Relaxed structures from a DFT study of N on O's site in amorphous In-Ga oxide (In:Ga = 2:1)

They can include metastable forms and reference structures, such as a clean host or a free molecule. Learned potentials proposed many of the starting structures, and made any amorphous part.

A periodic cell (Ga24In48NO107, net moment 1 μB), relaxed in HSE06:
180
Lattice="13.109 0 0 0 13.109 0 0 0 13.109" pbc="T T T"
In 10.503 1.203 0.029
O 3.021 2.289 0.09
O 5.579 2.787 0.123
In 4.523 0.817 0.158
O 1.713 9.903 0.311
In 3.765 10.393 0.388
In 0.381 11.465 0.427
O 9.03 12.769 0.57
O 6.332 13.075 0.608
O 8.787 2.31 0.74
O 1.194 4.866 0.705
O 10.816 4.522 0.815
O 7.386 4.573 0.863
Ga 10.569 9.141 0.869
O 11.391 7.478 1.072
In 7.118 9.306 1.069
O 3.562 12.352 1.098
In 4.431 6.655 1.248
O 0.789 2.147 1.337
In 12.619 3.822 1.482
In 0.587 7.01 1.488
O 11.922 10.294 1.59
Ga 5.876 3.777 1.69
O 9.119 10.067 1.695
In 2.567 3.405 1.806
O 5.25 10.059 1.752
In 10.445 11.889 1.85
In 7.679 0.86 1.857
In 9.164 4.091 1.87
O 4.307 4.64 2.004
O 2.629 7.202 1.971
N 6.334 7.582 2.138
O 11.048 0.747 2.223
O 0.869 12.438 2.193
O 9.064 6.134 2.443
O 12.504 5.676 2.635
Ga 2.64 12.727 2.633
In 13.009 1.068 2.835
O 6.32 2.353 2.842
Ga 10.844 6.649 2.786
O 3.271 1.35 3.017
O 0.469 8.345 3.123
Ga 7.519 6.689 3.324
O 11.97 2.934 3.373
O 10.392 8.436 3.414
O 8.604 0.217 3.573
O 1.647 3.71 3.589
O 6.487 5.135 3.586
O 9.067 3.198 3.672
In 12.317 9.844 3.712
Ga 9.232 9.981 3.688
In 5.267 10.786 3.666
O 3.178 11.283 3.705
O 7.389 10.211 3.884
O 10.636 11.195 3.852
In 2.173 7.478 3.96
In 10.252 1.61 4.15
In 4.821 1.501 4.393
In 7.253 3.459 4.535
In 12.604 4.637 4.525
O 4.093 7.019 4.489
O 5.621 12.641 4.55
O 0.992 0.825 4.563
O 10.897 5.971 4.628
Ga 4.947 5.429 4.661
Ga 1.925 2.402 4.831
O 0.438 11.215 4.913
O 4.61 3.687 5.013
O 7.838 7.314 5.029
O 1.018 6.226 5.24
Ga 2.206 10.773 5.188
In 10.109 7.679 5.424
In 7.565 13.007 5.352
O 11.584 0.767 5.527
O 2.256 8.94 5.505
O 6.561 1.826 5.638
O 5.128 9.768 5.595
O 11.932 8.884 5.707
O 9.315 9.637 5.676
Ga 0.04 12.828 5.809
O 3.286 1.714 5.927
In 7.261 9.469 5.9
O 0.881 3.506 6.011
O 9.087 1.237 6.129
O 11.36 3.707 6.107
O 8.01 4.529 6.205
O 5.485 5.99 6.358
In 4.472 7.903 6.453
In 0.579 8.128 6.554
Ga 7.287 6.279 6.733
O 2.9 11.653 6.653
Ga 1.25 5.148 6.797
O 7.063 11.492 6.792
In 10.934 10.405 6.858
Ga 10.482 0.285 7.021
In 9.957 4.787 7
In 4.98 11.512 7.043
In 4.105 3.379 7.086
In 12.534 2.495 7.249
O 9.371 6.861 7.19
O 12.152 12.027 7.23
O 0.751 0.794 7.311
O 6.639 8.097 7.34
In 7.627 2.489 7.354
O 2.922 5.081 7.514
O 0.207 6.419 7.647
O 9.609 11.889 7.571
In 2.816 0.473 7.734
O 0.651 9.656 7.932
O 4.873 0.273 8.026
O 5.913 3.475 8.03
O 3.117 7.859 8.028
O 11.198 1.29 8.417
O 9.057 3.454 8.537
O 10.809 9.19 8.486
O 2.979 2.399 8.623
O 0.3 3.865 8.608
O 4.519 10.277 8.649
O 7.815 0.864 8.668
O 7.218 5.907 8.687
Ga 10.286 7.476 8.831
In 2.507 10.009 8.759
In 8 11.737 8.823
O 10.725 5.575 8.891
Ga 3.021 6.269 8.952
In 13.018 12.945 9.092
Ga 7.09 7.869 9.154
O 2.068 12.185 9.322
O 7.534 9.749 9.45
Ga 5.998 4.622 9.521
In 12.799 5.687 9.517
Ga 1.518 2.885 9.575
In 12.598 9.458 9.666
In 5.763 1 9.837
In 9.438 1.714 9.814
O 4.52 5.727 9.911
In 8.98 5.097 9.991
O 8.815 7.546 9.994
O 11.882 7.552 10.098
O 0.606 1.435 10.238
O 1.673 6.136 10.195
O 12.198 11.415 10.215
O 6.465 12.128 10.243
O 5.737 8.094 10.407
O 5.437 3.051 10.508
O 1.43 9.372 10.486
In 5.573 10.215 10.499
O 9.178 11.396 10.9
Ga 2.8 12.426 11.033
O 10.555 0.637 11.116
O 7.223 4.848 11.095
O 4.098 0.645 11.197
O 7.578 1.25 11.239
O 9.588 3.317 11.213
O 1.854 3.589 11.255
In 8.738 9.343 11.266
Ga 10.872 11.95 11.34
Ga 4.669 6.93 11.44
O 12.444 5.173 11.548
O 3.848 10.947 11.498
In 3.978 3.586 11.832
O 9.799 5.82 11.878
Ga 1.527 5.416 12.003
Ga 10.993 4.123 12.111
In 11.468 7.117 12.088
Ga 1.882 8.633 12.064
O 10.778 9.247 12.114
In 7.577 12.38 12.123
In 7.438 3.029 12.213
O 1.43 12.793 12.233
In 0.958 1.758 12.338
O 6.954 10.307 12.314
O 3.449 5.557 12.372
O 3.664 8.264 12.387
O 0.71 7.258 12.529
O 12.028 2.578 12.685
In 7.847 6.243 12.723
O 5.828 6.62 12.823
O 8.495 8.147 13.033
O 11.622 12.289 13.017

A periodic cell (Ga24In48NO107, charge -1), relaxed in r2SCAN:
180
Lattice="13.109 0 0 0 13.109 0 0 0 13.109" pbc="T T T"
In 10.522 1.206 0.026
O 3.011 2.297 0.069
O 5.575 2.776 0.098
In 4.512 0.817 0.176
In 7.856 6.473 0.213
O 1.707 9.854 0.321
In 3.768 10.364 0.39
In 0.358 11.422 0.427
O 9.027 12.771 0.554
O 6.311 13.032 0.645
O 1.23 4.871 0.688
O 8.84 2.301 0.788
Ga 10.492 9.176 0.8
O 7.421 4.491 0.911
O 10.852 4.552 0.893
O 11.435 7.546 1.051
In 7.168 9.428 1.141
O 3.518 12.331 1.069
In 4.612 6.765 1.266
O 0.821 2.143 1.365
In 0.66 7.055 1.444
In 12.672 3.841 1.508
O 11.887 10.3 1.585
Ga 5.872 3.763 1.675
In 2.61 3.445 1.784
O 5.241 10.054 1.775
O 9.122 10.184 1.781
In 7.685 0.854 1.859
O 2.717 7.207 1.945
N 6.612 7.513 1.874
In 10.445 11.922 1.898
In 9.206 4.064 1.951
O 4.344 4.686 2.01
O 0.843 12.41 2.201
O 11.036 0.782 2.256
O 9.087 6.167 2.355
O 12.585 5.728 2.621
Ga 2.621 12.716 2.621
Ga 10.883 6.678 2.712
In 13.007 1.063 2.844
O 6.313 2.335 2.837
O 3.313 1.327 2.963
O 0.526 8.383 3.093
Ga 7.518 6.77 3.303
O 11.985 2.958 3.4
O 10.394 8.458 3.405
O 8.629 0.174 3.565
O 1.714 3.746 3.587
O 6.516 5.196 3.585
In 12.318 9.829 3.702
Ga 9.26 10.026 3.746
In 5.25 10.763 3.687
O 3.158 11.272 3.694
O 9.034 3.195 3.753
In 2.189 7.451 3.941
O 10.683 11.231 3.93
O 7.413 10.327 3.953
In 10.249 1.62 4.193
In 4.828 1.469 4.388
O 4.139 7.059 4.437
O 1.043 0.803 4.546
In 12.582 4.688 4.532
O 10.867 5.962 4.514
In 7.179 3.484 4.564
Ga 4.947 5.449 4.614
O 5.562 12.59 4.664
Ga 1.92 2.417 4.815
O 0.432 11.205 4.923
O 4.724 3.678 4.984
O 7.835 7.322 5.044
Ga 2.198 10.756 5.18
O 1.028 6.228 5.267
In 7.587 12.931 5.341
In 10.124 7.644 5.404
O 2.284 8.926 5.506
O 11.643 0.836 5.565
O 6.59 1.762 5.623
O 5.122 9.759 5.593
O 11.958 8.844 5.707
O 9.335 9.615 5.697
Ga 0.07 12.826 5.81
O 3.288 1.742 5.907
In 7.271 9.451 5.926
O 0.836 3.491 5.969
O 9.116 1.187 6.134
O 11.315 3.769 6.129
O 7.995 4.546 6.219
O 5.417 5.968 6.363
In 4.432 7.915 6.451
In 0.617 8.099 6.592
Ga 7.225 6.255 6.735
O 2.862 11.636 6.665
Ga 1.168 5.105 6.845
O 7.074 11.463 6.824
In 10.981 10.367 6.871
Ga 10.507 0.243 7.039
In 4.975 11.527 6.997
In 4.106 3.408 7.064
In 9.905 4.766 7.13
In 12.49 2.472 7.194
O 9.436 6.876 7.206
O 12.151 12.038 7.222
O 0.759 0.796 7.304
In 7.643 2.433 7.345
O 6.597 8.082 7.34
O 2.878 5.084 7.476
O 0.061 6.383 7.621
O 9.619 11.849 7.563
In 2.812 0.482 7.735
O 0.587 9.667 7.945
O 4.869 0.277 8.005
O 5.936 3.471 7.959
O 3.013 7.852 7.991
O 11.194 1.284 8.431
O 2.95 2.419 8.585
O 9.003 3.433 8.592
O 0.293 3.869 8.554
O 10.762 9.233 8.561
O 4.513 10.258 8.607
O 7.809 0.826 8.684
O 7.209 5.925 8.668
In 2.479 10.044 8.724
Ga 10.29 7.481 8.835
In 8.005 11.73 8.83
Ga 3.004 6.258 8.928
O 10.658 5.546 9.01
In 13 12.967 9.1
Ga 7.072 7.842 9.158
O 2.055 12.191 9.323
O 7.525 9.73 9.439
Ga 5.988 4.555 9.487
In 12.752 5.656 9.531
Ga 1.504 2.897 9.56
In 12.576 9.463 9.739
In 5.737 0.988 9.844
In 9.415 1.73 9.85
O 4.518 5.712 9.832
O 8.816 7.541 10.014
O 1.635 6.121 10.146
O 11.869 7.536 10.101
O 0.598 1.451 10.238
In 8.909 5.195 10.151
O 12.211 11.439 10.235
O 6.44 12.115 10.253
O 5.252 2.989 10.373
O 5.702 8.084 10.387
O 1.449 9.372 10.48
In 5.548 10.197 10.485
O 9.167 11.431 10.876
O 7.13 4.676 10.985
Ga 2.774 12.402 11.048
O 10.582 0.64 11.108
O 4.079 0.599 11.216
O 1.803 3.599 11.246
In 8.775 9.367 11.222
O 7.565 1.269 11.264
O 9.594 3.335 11.28
Ga 4.689 6.864 11.407
Ga 10.873 11.938 11.364
O 3.806 10.903 11.482
O 12.387 5.197 11.58
In 3.974 3.602 11.811
Ga 1.529 5.429 11.978
Ga 1.94 8.618 12.042
O 10.896 9.372 12.033
O 9.676 5.87 12.07
In 11.411 7.131 12.092
In 7.556 12.384 12.124
Ga 10.967 4.149 12.189
O 1.391 12.774 12.232
In 0.955 1.761 12.345
In 7.497 3.069 12.264
O 3.42 5.567 12.295
O 6.952 10.288 12.313
O 3.73 8.252 12.408
O 0.749 7.249 12.479
O 12.043 2.604 12.718
O 5.856 6.367 12.7
O 11.62 12.325 13.04
O 8.767 8.351 13.104

A periodic cell (Ga24In48NO107, charge -1), relaxed in HSE06:
180
Lattice="13.109 0 0 0 13.109 0 0 0 13.109" pbc="T T T"
In 10.525 1.19 0.031
O 3.028 2.293 0.085
O 5.589 2.766 0.072
In 4.527 0.814 0.16
In 7.839 6.475 0.229
O 1.728 9.88 0.321
In 3.779 10.384 0.407
In 0.37 11.433 0.437
O 9.039 12.769 0.566
O 6.332 13.061 0.631
O 1.226 4.862 0.679
O 8.844 2.291 0.782
Ga 10.49 9.166 0.798
O 7.425 4.483 0.911
O 10.849 4.524 0.868
O 11.415 7.534 1.04
In 7.161 9.42 1.15
O 3.558 12.347 1.093
O 0.811 2.156 1.343
In 4.619 6.746 1.275
In 0.675 7.025 1.448
In 12.667 3.843 1.498
O 11.893 10.299 1.576
Ga 5.871 3.743 1.65
In 2.6 3.456 1.778
O 5.246 10.065 1.789
O 9.125 10.174 1.771
In 7.692 0.853 1.862
In 9.211 4.059 1.932
N 6.606 7.505 1.881
In 10.459 11.905 1.881
O 4.348 4.667 1.966
O 2.728 7.175 1.969
O 0.866 12.436 2.187
O 11.054 0.757 2.255
O 9.086 6.148 2.368
O 12.576 5.717 2.603
Ga 2.639 12.725 2.63
Ga 10.881 6.68 2.71
In 13.018 1.079 2.825
O 6.319 2.349 2.837
O 3.284 1.339 3.008
O 0.524 8.373 3.075
Ga 7.516 6.76 3.308
O 11.976 2.959 3.383
O 10.393 8.456 3.404
O 8.62 0.196 3.572
O 1.692 3.727 3.57
O 6.502 5.2 3.62
O 9.05 3.184 3.728
In 12.318 9.819 3.695
Ga 9.259 10.018 3.733
In 5.257 10.784 3.698
O 3.169 11.284 3.71
O 7.409 10.287 3.939
O 10.683 11.216 3.902
In 2.184 7.461 3.95
In 10.245 1.597 4.172
In 4.83 1.502 4.384
O 0.997 0.824 4.55
In 12.575 4.68 4.521
O 10.893 5.986 4.508
O 4.107 7.043 4.495
In 7.215 3.496 4.553
O 5.608 12.641 4.565
Ga 4.955 5.453 4.672
Ga 1.926 2.409 4.804
O 0.433 11.215 4.909
O 4.663 3.696 5.007
O 7.853 7.327 5.038
Ga 2.195 10.765 5.186
O 1.01 6.231 5.252
In 7.562 12.978 5.34
In 10.121 7.647 5.398
O 2.245 8.935 5.5
O 11.609 0.839 5.567
O 6.584 1.809 5.62
O 5.126 9.772 5.611
O 11.948 8.86 5.7
O 9.334 9.619 5.691
Ga 0.038 12.829 5.795
O 3.285 1.725 5.904
In 7.276 9.473 5.918
O 0.848 3.495 5.97
O 9.093 1.188 6.138
O 11.346 3.806 6.155
O 8.012 4.547 6.219
O 5.463 6.007 6.38
In 4.462 7.918 6.466
In 0.591 8.111 6.581
Ga 7.269 6.275 6.744
O 2.889 11.639 6.659
Ga 1.186 5.119 6.815
O 7.057 11.491 6.808
In 10.955 10.373 6.869
Ga 10.486 0.253 7.044
In 4.082 3.38 7.077
In 9.909 4.757 7.147
In 4.972 11.503 7.061
In 12.5 2.476 7.193
O 9.448 6.863 7.193
O 12.13 12.031 7.204
O 0.743 0.777 7.298
O 6.636 8.111 7.343
In 7.626 2.452 7.354
O 2.881 5.076 7.478
O 0.113 6.393 7.633
O 9.611 11.856 7.587
In 2.801 0.466 7.724
O 5.92 3.494 7.944
O 4.852 0.264 8.028
O 3.059 7.854 8.001
O 0.614 9.643 7.962
O 11.193 1.288 8.421
O 10.808 9.204 8.525
O 2.906 2.398 8.565
O 9.002 3.432 8.584
O 0.265 3.854 8.577
O 7.801 0.845 8.687
O 7.224 5.942 8.679
O 4.503 10.259 8.657
Ga 10.29 7.479 8.835
In 2.483 10.012 8.759
In 7.994 11.744 8.833
Ga 3.004 6.254 8.923
O 10.647 5.557 9.018
In 13.002 12.955 9.083
Ga 7.08 7.862 9.165
O 2.056 12.174 9.325
Ga 5.971 4.559 9.478
In 12.753 5.66 9.527
O 7.527 9.753 9.455
Ga 1.481 2.882 9.566
In 12.584 9.452 9.734
In 9.409 1.74 9.844
O 4.532 5.75 9.823
In 5.73 0.988 9.856
O 8.824 7.569 10.007
O 1.636 6.095 10.14
O 11.871 7.536 10.113
O 0.595 1.423 10.241
In 8.895 5.208 10.157
O 12.197 11.431 10.208
O 5.196 2.989 10.336
O 6.449 12.123 10.258
O 5.733 8.1 10.415
O 1.445 9.361 10.501
In 5.564 10.206 10.517
O 9.169 11.426 10.893
O 7.125 4.628 10.957
Ga 2.777 12.392 11.047
O 10.546 0.643 11.113
O 4.084 0.585 11.221
In 8.761 9.374 11.241
O 7.556 1.274 11.26
O 9.592 3.344 11.263
O 1.795 3.575 11.253
Ga 10.875 11.949 11.346
Ga 4.701 6.869 11.411
O 3.822 10.907 11.506
O 12.355 5.206 11.569
In 3.972 3.584 11.816
Ga 1.549 5.427 11.975
O 10.868 9.338 12.038
O 9.628 5.875 12.075
In 11.361 7.113 12.086
Ga 1.949 8.619 12.066
In 7.573 12.395 12.127
Ga 10.979 4.116 12.171
O 1.409 12.775 12.243
In 0.961 1.753 12.342
In 7.514 3.062 12.263
O 3.431 5.543 12.271
O 6.956 10.309 12.334
O 3.734 8.244 12.412
O 0.78 7.236 12.499
O 12.038 2.578 12.704
O 5.853 6.357 12.707
O 11.631 12.314 13.02
O 8.732 8.349 13.105
